Relaxed structures: P63/mmc Tc(10-11) on F-43m LiZnN(110)

5 cells of Tc(10-11) on 4 of LiZnN(110), with [4-51-3] along [1-1-1]; the film is strained by +0.6% and −2.3% in the plane and +1.1% along its normal. The learned potential PET-MAD placed the film on the substrate, for up to three pairs of terminations. DFT then relaxed up to 6 Å on each side of the interface, with the rest of the substrate held and the rest of the film rigid, and the same atoms of each slab alone.

The interface (Li52N52Tc60Zn52), relaxed in r2SCAN+rVV10:
216
Lattice="6.8727 4.8597 0 -6.8727 4.8597 0 0 0 48" pbc="T T F"
Li -0.003 0.002 7.201
Li -3.439 4.862 7.201
Li -0.003 4.862 7.201
Li 3.434 4.862 7.201
N -1.715 3.62 7.559
N 1.721 3.62 7.559
N -1.715 8.48 7.559
N 1.721 8.48 7.559
Zn -3.436 2.649 7.716
Zn 0 2.649 7.716
Zn 3.437 2.649 7.716
Zn 0 7.509 7.716
N 0 1.208 9.182
Zn -5.156 4.84 9.157
Zn -1.72 4.84 9.157
Zn 1.717 4.84 9.157
Zn 5.153 4.84 9.157
N -3.436 6.067 9.182
N 0 6.067 9.182
N 3.437 6.067 9.182
Li -1.718 2.38 9.295
Li 1.719 2.38 9.295
Li -1.718 7.239 9.295
Li 1.719 7.239 9.295
Li 0 0.005 10.914
N -5.154 3.646 10.944
N -1.717 3.646 10.944
N 1.719 3.646 10.944
N 5.155 3.646 10.944
Li -3.437 4.864 10.914
Li 0 4.864 10.914
Li 3.436 4.864 10.914
Zn -3.436 2.446 10.954
Zn 0.001 2.446 10.954
Zn 3.437 2.446 10.954
Zn 0.001 7.306 10.954
N 0 1.215 12.641
Li -1.718 2.43 12.641
Li 1.718 2.43 12.641
Zn -5.154 4.86 12.641
Zn -1.718 4.86 12.641
Zn 1.718 4.86 12.641
Zn 5.154 4.86 12.641
N -3.436 6.075 12.641
N 0 6.075 12.641
N 3.436 6.075 12.641
Li -1.718 7.29 12.641
Li 1.718 7.29 12.641
Li 0 0 14.359
Zn -3.436 2.43 14.359
Zn 0 2.43 14.359
Zn 3.436 2.43 14.359
N -5.154 3.645 14.359
N -1.718 3.645 14.359
N 1.718 3.645 14.359
N 5.154 3.645 14.359
Li -3.436 4.86 14.359
Li 0 4.86 14.359
Li 3.436 4.86 14.359
Zn 0 7.29 14.359
N 0 1.215 16.077
Li -1.718 2.43 16.077
Li 1.718 2.43 16.077
Zn -5.154 4.86 16.077
Zn -1.718 4.86 16.077
Zn 1.718 4.86 16.077
Zn 5.154 4.86 16.077
N -3.436 6.075 16.077
N 0 6.075 16.077
N 3.436 6.075 16.077
Li -1.718 7.29 16.077
Li 1.718 7.29 16.077
Li 0 0 17.795
Zn -3.436 2.43 17.795
Zn 0 2.43 17.795
Zn 3.436 2.43 17.795
N -5.154 3.645 17.795
N -1.718 3.645 17.795
N 1.718 3.645 17.795
N 5.154 3.645 17.795
Li -3.436 4.86 17.795
Li 0 4.86 17.795
Li 3.436 4.86 17.795
Zn 0 7.29 17.795
N 0 1.215 19.513
Li -1.718 2.43 19.513
Li 1.718 2.43 19.513
Zn -5.154 4.86 19.513
Zn -1.718 4.86 19.513
Zn 1.718 4.86 19.513
Zn 5.154 4.86 19.513
N -3.436 6.075 19.513
N 0 6.075 19.513
N 3.436 6.075 19.513
Li -1.718 7.29 19.513
Li 1.718 7.29 19.513
Li 0 0 21.231
Zn -3.436 2.43 21.231
Zn 0 2.43 21.231
Zn 3.436 2.43 21.231
N -5.154 3.645 21.231
N -1.718 3.645 21.231
N 1.718 3.645 21.231
N 5.154 3.645 21.231
Li -3.436 4.86 21.231
Li 0 4.86 21.231
Li 3.436 4.86 21.231
Zn 0 7.29 21.231
N 0 1.215 22.95
Li -1.718 2.43 22.95
Li 1.718 2.43 22.95
Zn -5.154 4.86 22.95
Zn -1.718 4.86 22.95
Zn 1.718 4.86 22.95
Zn 5.154 4.86 22.95
N -3.436 6.075 22.95
N 0 6.075 22.95
N 3.436 6.075 22.95
Li -1.718 7.29 22.95
Li 1.718 7.29 22.95
Zn 0.002 2.415 24.631
N -1.718 3.625 24.638
N 1.718 3.66 24.647
Li -0.027 4.841 24.6
Li 3.463 4.842 24.601
Zn -3.437 7.274 24.631
N -1.718 8.485 24.638
N -5.154 3.678 24.672
Li -3.465 4.838 24.654
Li 0.029 9.698 24.654
Zn 0.106 7.292 24.798
Zn 3.331 7.292 24.798
Zn 1.718 5.009 26.228
Li -1.639 2.439 26.298
Li 1.719 2.425 26.288
Zn -1.704 4.86 26.291
Zn 5.141 4.86 26.292
Li -1.797 7.299 26.299
N 0.013 1.145 26.357
Zn -5.154 4.81 26.439
N -3.449 6.004 26.357
N -0.041 6.079 26.463
N 3.477 6.079 26.462
Li 1.715 7.16 27.69
N 1.719 3.525 27.878
N -1.523 3.578 27.899
N 4.961 3.579 27.902
Li 0.125 4.653 27.918
Li 3.312 4.652 27.916
Li -3.249 4.634 28.068
Li -0.187 9.493 28.07
Zn 0.142 2.135 28.179
Zn -3.577 6.994 28.18
Zn -2.699 1.955 28.371
Zn -0.742 6.813 28.374
N -5.155 4.179 28.61
Tc 1.723 3.714 29.831
Tc -1.229 3.626 29.904
Tc 4.66 3.63 29.907
Tc -3.902 3.454 30.178
Tc -5.157 5.665 30.205
Tc 0.467 8.306 30.177
Tc -1.023 1.089 30.456
Tc 0.386 5.719 30.504
Tc 3.046 5.726 30.503
Tc -2.414 5.949 30.457
Tc 0.4 2.556 31.989
Tc 3.035 2.554 31.991
Tc -2.342 2.535 32.156
Tc -1.096 7.396 32.157
Tc 1.718 7.395 32.235
Tc -6.519 4.802 32.394
Tc -3.792 4.802 32.395
Tc -1.052 4.744 32.47
Tc 4.485 4.745 32.47
Tc 1.718 4.8 32.631
Tc -1.005 1.402 34.192
Tc 1.716 1.44 34.196
Tc -2.433 6.262 34.193
Tc 0.316 6.269 34.262
Tc 3.118 6.269 34.263
Tc 0.328 3.629 34.572
Tc 3.107 3.629 34.572
Tc -5.155 3.679 34.566
Tc -2.417 3.663 34.573
Tc -1.02 8.524 34.574
Tc 0.343 0.305 36.295
Tc -3.781 5.165 36.295
Tc -1.032 5.165 36.295
Tc 1.717 5.165 36.295
Tc 4.466 5.165 36.295
Tc -1.033 2.558 36.664
Tc 1.716 2.558 36.664
Tc -2.407 7.417 36.664
Tc 0.342 7.417 36.664
Tc 3.091 7.417 36.664
Tc -5.155 4.073 38.471
Tc -2.406 4.073 38.471
Tc 0.344 4.073 38.471
Tc 3.093 4.073 38.471
Tc -1.031 8.932 38.471
Tc 0.342 1.453 38.738
Tc -3.782 6.313 38.738
Tc -1.033 6.312 38.738
Tc 1.716 6.313 38.738
Tc 4.465 6.313 38.738
Tc -3.777 2.928 40.503
Tc -1.028 2.928 40.503
Tc 1.722 2.928 40.503
Tc -2.402 7.788 40.503
Tc 0.347 7.788 40.503
Tc -5.161 5.158 40.781
Tc -2.412 5.158 40.781
Tc 0.337 5.158 40.781
Tc 3.086 5.158 40.781
Tc 5.835 5.158 40.781

The strained slab of P63/mmc Tc(10-11) alone (Tc60), relaxed in r2SCAN+rVV10:
60
Lattice="6.8727 4.8597 0 -6.8727 4.8597 0 0 0 24" pbc="T T F"
Tc 1.713 3.553 6.697
Tc -3.687 3.659 6.685
Tc -1.087 3.882 6.718
Tc 4.539 3.867 6.717
Tc 0.255 8.552 6.689
Tc -0.964 1.318 6.991
Tc -5.138 5.817 7.003
Tc 3.021 5.936 6.985
Tc 0.424 5.963 6.984
Tc -2.477 6.163 6.988
Tc -2.421 2.608 8.719
Tc 0.368 2.659 8.733
Tc 3.077 2.664 8.735
Tc -1.011 7.463 8.72
Tc 1.723 7.534 8.73
Tc -1.035 4.846 9.004
Tc 4.481 4.849 9.004
Tc -6.545 4.863 8.996
Tc -3.756 4.866 8.994
Tc 1.72 4.887 8.984
Tc -1.027 1.552 10.837
Tc 1.722 1.558 10.837
Tc -2.403 6.412 10.836
Tc 0.35 6.415 10.831
Tc 3.093 6.416 10.831
Tc -5.152 3.782 11.14
Tc -2.397 3.775 11.143
Tc 0.339 3.781 11.146
Tc 3.103 3.782 11.147
Tc -1.031 8.633 11.141
Tc 0.347 0.431 12.877
Tc -3.776 5.291 12.877
Tc -1.027 5.291 12.877
Tc 1.722 5.291 12.877
Tc 4.471 5.291 12.877
Tc -3.777 2.683 13.246
Tc -1.028 2.683 13.246
Tc 1.721 2.683 13.246
Tc -2.402 7.543 13.246
Tc 0.347 7.543 13.246
Tc -5.15 4.198 15.053
Tc -2.401 4.198 15.053
Tc 0.348 4.198 15.053
Tc 3.097 4.198 15.053
Tc 5.846 4.198 15.053
Tc 0.346 1.578 15.321
Tc -3.777 6.438 15.321
Tc -1.028 6.438 15.321
Tc 1.721 6.438 15.321
Tc 4.47 6.438 15.321
Tc -3.772 3.053 17.086
Tc -1.023 3.053 17.086
Tc 1.726 3.053 17.086
Tc -2.397 7.913 17.086
Tc 0.352 7.913 17.086
Tc -5.157 5.283 17.364
Tc -2.408 5.283 17.364
Tc 0.342 5.283 17.364
Tc 3.091 5.283 17.364
Tc 5.84 5.283 17.364
